Relaxed surfaces of FeCr3Tb4O12 (P21/c)

Miller indices refer to the conventional cell with roughly a = 15.1 Å, b = 5.2 Å, c = 5.5 Å, beta = 90.0°. A slab's termination, or an adsorbate's site, needn't be the most stable one. Unless it was free, the lattice is the bulk crystal's, which may come from another functional.

A (41-1) slab (24 Cr, 8 Fe, 96 O and 32 Tb atoms), relaxed in r2SCAN+rVV10:
160
Lattice="7.623 0 0 0.8162 21.4281 0 0 0 25.761" pbc="T T F"
O 1.771 3.113 7.814
O 2.487 19.191 7.92
O 6.342 20.878 7.869
O 6.118 4.982 7.984
O 2.117 8.587 7.973
O 5.984 10.274 7.955
O 2.346 13.869 7.975
O 6.519 15.583 8.003
O 4.55 17.481 8.35
O 4.186 6.923 8.353
Tb 4.17 9.242 8.734
Tb 4.524 19.846 8.681
Fe 5.774 1.074 8.812
Fe 1.975 1.593 8.768
Tb 7.856 9.312 8.815
Tb 8.23 19.94 8.756
O 0.144 0.766 8.87
O 4.002 1.821 8.862
Cr 2.353 6.937 8.901
Cr 6.255 11.885 8.946
Cr 2.468 12.285 8.913
Cr 6.356 17.208 8.929
Cr 2.718 17.567 8.89
Tb 4.31 4.069 8.962
Tb 0.356 4.267 8.995
Cr 5.957 6.589 8.962
O 0.593 11.561 8.952
O 4.423 12.52 8.965
Tb 4.619 14.767 8.984
Tb 0.77 14.916 9.067
O 0.346 6.779 9.242
O 0.728 17.407 9.223
O 2.454 5.126 9.726
O 6.346 2.899 9.841
O 2.827 15.836 9.875
O 6.189 18.974 9.941
O 3.339 21.251 9.942
O 5.8 8.318 10.003
O 2.935 10.567 10.043
O 6.757 13.593 9.956
O 5.418 5.57 10.429
O 5.853 16.238 10.448
O 1.719 2.459 10.489
O 3.114 18.474 10.5
O 5.576 0.319 10.587
O 2.719 7.779 10.558
O 6.026 11.074 10.635
O 2.177 13.142 10.577
O 0.539 9.419 11.023
O 0.926 20.096 10.957
Tb 7.628 1.146 11.247
Tb 3.663 1.232 11.338
O 0.299 4.678 11.446
Tb 4.115 11.949 11.441
Tb 8.065 11.883 11.358
O 4.1 3.477 11.459
Fe 6.051 4.012 11.494
Fe 2.202 4.119 11.462
O 4.512 14.205 11.529
Cr 6.433 14.73 11.539
Cr 2.615 14.805 11.544
O 0.704 15.332 11.519
Cr 2.834 20.139 11.504
Cr 6.647 20.078 11.523
Tb 0.76 6.89 11.611
Cr 2.442 9.442 11.59
Cr 6.266 9.381 11.6
Tb 1.168 17.557 11.61
Tb 4.833 17.669 11.802
Tb 4.445 6.979 11.851
O 4.739 20.094 12.066
O 4.354 9.409 12.153
O 6.517 7.695 12.547
O 6.908 18.399 12.518
O 1.714 0.349 12.555
O 2.719 5.692 12.582
O 2.145 11.075 12.643
O 3.117 16.398 12.594
O 6.55 2.518 12.675
O 6.936 13.253 12.735
O 2.331 18.983 13.026
O 1.901 8.29 13.086
O 7.122 21.161 13.118
O 1.934 3.113 13.214
O 5.731 5.116 13.179
O 6.737 10.459 13.206
O 2.359 13.837 13.243
O 6.15 15.837 13.167
O 4.097 1.398 13.608
O 4.528 12.141 13.695
Tb 4.005 3.829 13.91
Tb 4.434 14.567 13.959
Cr 2.185 1.427 14.161
Cr 6.009 1.366 14.171
Tb 7.691 3.918 14.15
Cr 2.62 12.158 14.238
Tb 8.099 14.679 14.151
O 0.94 16.904 14.242
Cr 6.652 17.431 14.217
Cr 2.834 17.506 14.222
O 4.755 18.03 14.232
O 0.529 6.13 14.315
Fe 6.249 6.689 14.299
Fe 2.4 6.796 14.267
O 4.351 7.331 14.302
Cr 6.433 12.097 14.257
Tb 5.151 20.287 14.32
Tb 4.787 9.576 14.423
Tb 1.202 20.352 14.403
Tb 0.822 9.661 14.514
O 0.289 1.389 14.738
O 0.718 12.14 14.804
O 3.241 21.162 15.126
O 5.731 3.029 15.203
O 2.875 10.489 15.174
O 7.09 19.093 15.184
O 3.033 5.238 15.332
O 6.731 8.349 15.272
O 6.152 13.762 15.261
O 3.414 15.998 15.313
O 5.515 0.24 15.718
O 2.651 2.49 15.758
O 5.928 10.985 15.819
O 3.078 13.262 15.82
O 2.51 18.643 15.805
O 2.105 7.909 15.92
O 6.44 16.4 15.886
O 5.997 5.682 16.035
O 0.482 4.029 16.519
O 0.916 14.829 16.538
Tb 0.874 17.319 16.694
Cr 2.494 4.219 16.799
Tb 0.471 6.541 16.766
Tb 4.141 6.739 16.799
Cr 2.911 15.028 16.832
Tb 4.648 17.469 16.777
O 4.844 19.716 16.796
Cr 6.798 19.951 16.848
Cr 3.012 20.351 16.815
O 1.051 20.675 16.809
Tb 0.595 1.495 16.946
Cr 6.098 3.87 16.86
O 4.448 8.987 16.899
Fe 2.677 9.733 16.949
O 0.683 10.042 16.891
Cr 6.549 14.669 16.871
Tb 4.281 1.566 17.027
Fe 6.475 9.215 16.993
Tb 1.037 12.296 17.005
Tb 4.743 12.39 17.08
O 4.265 3.885 17.408
O 4.717 14.754 17.411
O 2.467 0.534 17.806
O 6.333 2.221 17.788
O 2.333 5.826 17.777
O 6.78 13.044 17.841
O 2.748 16.653 17.758
O 6.921 18.366 17.785
O 6.68 7.695 17.947
O 2.925 11.358 17.892

A (41-1) slab (24 Cr, 8 Fe, 96 O and 32 Tb atoms, net moment 0.2 μB), relaxed in r2SCAN+rVV10:
160
Lattice="7.623 0 0 0.8162 21.4281 0 0 0 26.4418" pbc="T T F"
O 6.189 13.081 7.868
O 5.839 15.681 8.141
O 2.063 13.716 8.242
O 1.725 3.201 8.329
O 5.596 4.867 8.335
O 6.144 10.202 8.325
O 6.616 21.062 8.339
O 1.932 8.475 8.358
O 3.814 1.552 8.713
O 4.047 11.834 8.706
Tb 4.236 14.212 8.708
Tb 7.703 14.414 8.907
Cr 5.979 11.819 9.046
Tb 3.775 3.876 9.111
O 8.198 16.808 9.104
Fe 6.104 17.168 9.119
O 4.26 17.986 9.067
Cr 1.965 1.54 9.228
Tb 7.481 3.962 9.193
Fe 2.422 17.254 9.179
Cr 5.58 1.249 9.33
O 7.809 6.175 9.332
Cr 5.842 6.499 9.333
Cr 2.066 6.893 9.282
O 4.013 7.115 9.318
Cr 2.259 12.114 9.254
Tb 4.177 9.417 9.371
Tb 4.842 20.137 9.36
Tb 0.365 9.514 9.478
Tb 8.326 20.343 9.523
O 7.579 1.385 9.64
O 7.915 11.941 9.621
O 2.848 21.045 9.78
O 3.085 15.713 10.194
O 6.709 18.925 10.166
O 6.337 8.192 10.306
O 2.378 10.405 10.28
O 5.642 13.521 10.325
O 5.393 2.933 10.401
O 2.524 5.161 10.424
O 5.507 10.819 10.745
O 2.038 18.54 10.689
O 5.068 0.208 10.804
O 2.307 2.358 10.911
O 2.652 12.997 10.861
O 5.96 16.38 10.879
O 5.619 5.682 11.027
O 1.765 7.728 10.951
O 8.111 14.695 11.177
O 7.75 4.02 11.41
Tb 8.003 17.141 11.515
Tb 4.052 17.209 11.649
Tb 7.661 6.506 11.759
Tb 3.7 6.576 11.825
Cr 2.422 14.696 11.754
Cr 6.202 14.676 11.8
O 4.489 19.504 11.764
Fe 2.611 20.083 11.782
O 8.342 20.741 11.763
O 4.098 8.809 11.87
Cr 6.011 9.332 11.899
Cr 2.205 9.388 11.934
O 7.917 9.893 11.921
Fe 6.429 20.049 11.907
Tb 0.337 1.53 11.974
Cr 2.031 4.049 11.967
Cr 5.861 4.008 11.999
Tb 0.73 12.135 11.956
Tb 4.443 12.231 12.062
Tb 4.045 1.61 12.207
O 4.308 14.719 12.4
O 3.944 3.996 12.537
O 6.478 13.039 12.836
O 2.118 16.385 12.797
O 2.303 0.283 12.854
O 6.108 2.32 12.95
O 1.724 5.652 13.035
O 2.72 10.974 12.957
O 6.96 18.538 12.987
O 6.523 7.836 13.115
O 1.916 13.593 13.326
O 6.715 15.776 13.407
O 1.479 2.89 13.454
O 5.719 10.455 13.485
O 2.332 19.108 13.492
O 6.322 5.043 13.644
O 1.961 8.389 13.605
O 6.136 21.145 13.588
O 4.495 17.432 13.905
O 4.131 6.709 14.042
Tb 4.394 19.818 14.234
Tb 3.997 9.197 14.38
Cr 2.578 17.42 14.443
Fe 2.01 1.379 14.535
Tb 7.709 9.293 14.486
O 0.522 11.536 14.52
Cr 6.234 12.04 14.508
Cr 2.429 12.096 14.543
Cr 6.408 17.38 14.474
Tb 8.102 19.898 14.468
Cr 2.237 6.752 14.642
O 4.341 12.619 14.572
Tb 4.739 14.852 14.617
O 0.097 0.687 14.679
Fe 5.828 1.345 14.659
O 3.95 1.924 14.678
Cr 6.018 6.732 14.688
Tb 0.778 14.922 14.683
Tb 4.388 4.219 14.793
Tb 0.436 4.287 14.926
O 0.689 17.408 15.032
O 0.328 6.733 15.265
O 2.82 15.746 15.415
O 6.674 13.7 15.491
O 6.132 19.07 15.531
O 2.48 5.048 15.563
O 5.788 8.431 15.58
O 3.371 21.221 15.637
O 2.932 10.609 15.697
O 6.401 2.888 15.753
O 5.915 16.267 16.017
O 3.047 18.495 16.04
O 2.797 7.907 16.117
O 2.103 13.236 16.136
O 5.354 5.715 16.248
O 6.061 11.024 16.161
O 1.73 2.503 16.276
O 5.591 0.383 16.662
O 0.524 9.487 16.821
O 0.86 20.043 16.801
Tb 0.113 1.086 16.919
Tb 8.074 11.914 16.963
Tb 3.597 1.292 17.082
Tb 4.262 12.011 17.071
O 4.426 14.313 17.124
Cr 2.597 14.929 17.109
O 0.63 15.253 17.11
Cr 2.859 20.179 17.112
Cr 6.181 9.314 17.188
Cr 6.373 14.535 17.16
Tb 0.958 17.467 17.249
Cr 6.474 19.889 17.214
Fe 6.018 4.174 17.263
Fe 2.335 4.26 17.323
O 0.241 4.62 17.338
Tb 4.664 17.553 17.331
O 4.179 3.442 17.374
Cr 2.46 9.609 17.396
Tb 0.736 7.015 17.535
Tb 4.203 7.216 17.734
O 4.392 9.594 17.736
O 4.626 19.876 17.729
O 1.823 0.366 18.103
O 2.296 11.226 18.117
O 6.508 12.953 18.084
O 2.843 16.561 18.107
O 6.715 18.227 18.112
O 6.376 7.712 18.2
O 2.6 5.747 18.301
O 2.251 8.347 18.574

A (001) slab (12 Cr, 4 Fe, 48 O and 16 Tb atoms), relaxed in r2SCAN+rVV10:
80
Lattice="5.2419 0 0 0 15.0912 0 0 0 25.8984" pbc="T T F"
O 3.481 3.944 7.907
O 3.485 7.41 7.925
O 3.491 11.467 7.92
O 3.466 14.957 7.901
O 0.495 13.182 8.521
Tb 2.743 1.905 8.557
O 0.474 5.679 8.575
Tb 2.745 9.435 8.6
Fe 5.112 14.958 8.834
O 4.912 1.923 8.875
Cr 5.113 3.881 8.854
Cr 5.118 7.465 8.872
O 4.903 9.445 8.919
Cr 5.118 11.413 8.872
Tb 2.652 13.2 9.041
Tb 2.652 5.671 9.056
O 1.562 0.396 9.864
O 1.586 3.403 9.912
O 1.58 7.936 9.928
O 1.578 10.932 9.925
O 4.277 4.171 10.516
O 4.28 7.18 10.532
O 4.273 11.714 10.526
O 4.246 14.675 10.523
Tb 0.166 1.903 11.149
Tb 0.173 9.434 11.196
O 2.07 13.184 11.335
O 2.115 5.669 11.361
Cr 2.638 3.799 11.541
Fe 2.607 15.061 11.527
O 3.186 1.91 11.646
Cr 2.638 7.536 11.552
Cr 2.626 11.344 11.551
O 3.178 9.442 11.66
Tb 5.201 5.667 11.982
Tb 5.174 13.21 12.01
O 1.027 0.41 12.657
O 1.052 3.386 12.67
O 1.064 7.938 12.682
O 1.058 10.928 12.686
O 3.679 4.178 13.213
O 3.685 7.167 13.217
O 3.673 11.719 13.229
O 3.648 14.696 13.242
Tb 2.553 1.896 13.889
Tb 2.58 9.439 13.916
O 0.557 5.663 14.238
Cr 0.005 3.761 14.347
Cr 0.017 7.569 14.346
O 0.565 13.195 14.253
Fe 5.228 0.045 14.371
Cr 0.017 11.307 14.358
O 4.736 9.436 14.538
O 4.691 1.922 14.563
Tb 2.793 5.671 14.702
Tb 2.787 13.203 14.749
O 1.625 0.431 15.377
O 1.652 3.391 15.373
O 1.66 7.925 15.367
O 1.656 10.934 15.383
O 4.199 4.174 15.974
O 4.201 7.169 15.97
O 4.207 11.703 15.987
O 4.183 14.71 16.034
Tb 0.032 9.435 16.842
Tb 0.032 1.905 16.858
Cr 2.498 3.693 17.027
O 2.283 5.661 16.979
Cr 2.497 7.64 17.026
Cr 2.493 11.224 17.044
O 2.291 13.183 17.023
Fe 2.492 0.147 17.065
Tb 0.124 5.67 17.298
O 3.096 9.426 17.324
Tb 0.123 13.201 17.341
O 3.117 1.924 17.378
O 0.845 0.149 17.998
O 0.871 3.638 17.979
O 0.865 7.695 17.974
O 0.86 11.162 17.991

A (411) slab (24 Cr, 8 Fe, 96 O and 32 Tb atoms), relaxed in r2SCAN+rVV10:
160
Lattice="7.623 0 0 -0.8392 21.4436 0 0 0 25.7239" pbc="T T F"
O 1.889 4.798 7.937
O 5.503 8.38 7.904
O 1.644 10.118 7.921
O 1.511 15.545 7.937
O 5.123 19.164 7.921
O 1.265 20.866 7.936
O 6.111 3.041 7.989
O 5.66 13.852 7.956
O 3.731 11.831 8.248
O 4.158 1.135 8.351
Tb -0.255 9.389 8.735
Tb 3.723 9.483 8.66
Tb 3.315 20.217 8.701
Fe 1.919 11.784 8.819
Tb -0.622 20.124 8.774
Cr 2.325 1.059 8.888
Cr 5.958 1.427 8.934
O 3.996 6.095 8.932
Cr 2.039 6.377 8.87
Cr 5.814 6.772 8.895
O 0.155 7.134 8.909
Fe 5.507 12.215 8.869
Tb 3.758 14.672 8.947
O 3.575 16.903 8.926
Cr 1.617 17.139 8.866
Cr 5.408 17.54 8.893
O -0.256 17.87 8.901
Tb 0.356 3.723 9.043
Tb 4.221 3.866 8.97
Tb -0.068 14.48 9.01
O -0.115 11.982 9.146
O 0.331 1.22 9.213
O 1.974 13.551 9.81
O 2.42 2.816 9.854
O 6.339 5.063 9.918
O 2.54 8.095 9.946
O 5.382 10.419 9.869
O 5.913 15.821 9.905
O 2.088 18.855 9.98
O 4.953 21.124 9.965
O 5.443 2.415 10.442
O 4.955 13.199 10.425
O 2.718 0.183 10.514
O 1.753 5.529 10.55
O 2.327 10.893 10.492
O 1.327 16.272 10.527
O 5.593 7.596 10.565
O 5.183 18.349 10.58
O 0.109 9.302 10.932
O -0.308 20.012 10.982
Tb 0.002 6.8 11.294
Tb -0.415 17.526 11.308
Tb 3.695 6.717 11.375
Tb 3.269 17.475 11.384
O 0.29 3.317 11.473
Cr 2.193 3.858 11.526
Cr 6.03 3.937 11.521
O 4.096 4.462 11.518
Fe 2.024 9.239 11.514
Fe 5.841 9.34 11.529
Tb 0.364 11.839 11.541
O -0.147 14.061 11.45
Cr 1.762 14.602 11.491
Cr 5.58 14.675 11.488
O 3.654 15.223 11.486
Cr 1.594 19.974 11.531
Cr 5.421 20.039 11.544
Tb 0.774 1.107 11.6
Tb 4.433 0.992 11.809
Tb 4.001 11.745 11.787
O 3.937 9.291 12.087
O 3.508 19.998 12.079
O 6.514 0.275 12.534
O 6.092 11.056 12.49
O 2.709 2.263 12.581
O 1.697 7.619 12.592
O 2.266 13.009 12.551
O 1.291 18.35 12.595
O 6.546 5.408 12.685
O 6.083 16.156 12.682
O 1.468 10.441 13.039
O 1.091 21.136 13.042
O 6.317 8.23 13.132
O 5.305 13.586 13.143
O 5.884 18.942 13.129
O 5.748 2.84 13.173
O 1.921 4.793 13.234
O 1.499 15.574 13.189
O 4.077 6.558 13.637
O 3.667 17.295 13.644
Tb 4.013 4.104 13.936
Tb 3.581 14.857 13.915
Tb -0.383 14.742 14.124
O 4.36 0.626 14.237
Cr 2.434 1.174 14.236
Cr 6.252 1.247 14.233
Tb 0.027 4.01 14.183
Fe 2.173 6.508 14.195
Fe 5.99 6.609 14.21
O 3.918 11.387 14.206
Cr 1.984 11.912 14.203
Cr 5.821 11.99 14.198
Cr 1.754 17.253 14.179
Cr 5.581 17.318 14.193
O 0.538 1.788 14.274
Tb 4.318 9.132 14.349
O 0.1 12.532 14.251
Tb 3.906 19.817 14.34
Tb 0.389 9.049 14.43
Tb -0.034 19.766 14.416
O -0.141 17.281 14.742
O 0.282 6.547 14.791
O 1.992 18.943 15.144
O 5.687 4.955 15.232
O 2.421 8.253 15.159
O 6.261 10.319 15.174
O 5.296 15.665 15.21
O 5.848 21.021 15.196
O 3.058 2.65 15.299
O 2.571 13.433 15.281
O 5.087 18.438 15.744
O 2.101 0.028 15.819
O 5.474 7.754 15.778
O 1.675 10.786 15.806
O 2.221 16.169 15.759
O 6.04 2.298 15.914
O 2.632 5.43 15.854
O 5.594 13.033 15.87
O 0.059 14.629 16.511
O 0.506 3.867 16.578
Tb 0.459 1.368 16.714
Tb 0.034 12.126 16.681
Tb 4.256 1.177 16.776
O 0.236 8.715 16.815
Cr 2.2 9.077 16.829
O 4.017 9.753 16.792
Tb 3.793 11.983 16.754
Cr 2.056 14.422 16.79
Cr 5.689 14.79 16.836
O -0.192 19.423 16.823
Cr 1.767 19.752 16.831
O 3.6 20.389 16.798
Fe 2.507 3.634 16.855
Fe 6.095 4.065 16.905
Cr 5.975 9.471 16.854
Tb 0.173 17.169 16.949
Cr 5.558 20.154 16.857
Tb 0.646 6.46 16.989
Tb 3.86 17.075 17.023
Tb 4.291 6.366 17.064
O 3.855 14.714 17.373
O 4.283 4.017 17.475
O 1.903 12.808 17.735
O 6.502 0.303 17.787
O 2.354 1.997 17.767
O 6.37 5.731 17.803
O 2.51 7.469 17.82
O 6.125 11.051 17.787
O 5.91 16.426 17.788
O 2.051 18.129 17.803

A (010) slab (12 Cr, 4 Fe, 48 O and 16 Tb atoms), relaxed in r2SCAN+rVV10:
80
Lattice="5.5346 0 0 -0.0158 15.0911 0 0 0 25.2888" pbc="T T F"
O 3.643 14.932 7.834
O 3.695 3.942 7.883
O 3.691 7.377 7.887
O 3.689 11.482 7.881
O 5.416 1.9 8.317
O 5.38 9.432 8.342
Tb 2.558 13.204 8.645
Fe 5.357 0.028 8.702
Tb 3.108 1.884 8.73
Tb 2.575 5.661 8.673
Cr 5.371 3.736 8.761
Cr 5.369 7.58 8.766
Tb 3.109 9.431 8.752
Cr 5.366 11.281 8.759
O 0.235 5.655 9.021
O 0.249 13.207 8.98
O 1.649 0.374 9.734
O 1.634 3.393 9.759
O 1.63 7.915 9.756
O 1.624 10.938 9.755
O 4.461 0.359 10.388
O 4.474 3.414 10.391
O 4.479 7.894 10.4
O 4.481 10.963 10.395
O 3.003 5.661 10.797
O 3.01 13.176 10.761
Tb 0.42 1.88 11.184
Tb 0.428 9.431 11.215
Cr 2.777 7.541 11.346
Cr 2.774 11.328 11.34
Fe 2.772 0.01 11.352
Cr 2.776 3.779 11.356
Tb 5.239 5.666 11.374
Tb 5.225 13.196 11.357
O 2.604 1.914 11.908
O 2.627 9.432 11.87
O 1.151 4.222 12.373
O 1.143 7.129 12.366
O 1.141 11.746 12.368
O 1.125 14.639 12.361
O 3.918 4.222 12.917
O 3.91 7.13 12.922
O 3.908 11.746 12.92
O 3.892 14.639 12.929
O 5.371 1.914 13.382
O 5.395 9.432 13.417
Fe 0.005 0.01 13.937
Cr 0.009 3.779 13.934
Tb 2.472 5.666 13.914
Cr 0.01 7.542 13.942
Cr 0.007 11.327 13.948
Tb 2.458 13.195 13.931
Tb 3.188 1.88 14.105
Tb 3.196 9.431 14.072
O 0.236 5.661 14.492
O 0.243 13.176 14.528
O 1.694 0.359 14.901
O 1.706 3.415 14.898
O 1.712 7.895 14.888
O 1.714 10.962 14.894
O 4.401 3.393 15.53
O 4.397 7.915 15.532
O 4.391 10.937 15.533
O 4.417 0.373 15.556
O 3.002 5.655 16.268
O 3.016 13.206 16.309
Cr 2.604 3.736 16.528
Cr 2.602 7.581 16.522
Tb 0.341 9.431 16.537
Cr 2.599 11.281 16.53
Fe 2.591 0.028 16.587
Tb 0.342 1.884 16.559
Tb 5.342 5.66 16.615
Tb 5.325 13.204 16.643
O 2.612 9.432 16.948
O 2.649 1.899 16.971
O 0.928 3.941 17.406
O 0.923 7.376 17.401
O 0.921 11.482 17.408
O 0.876 14.932 17.455
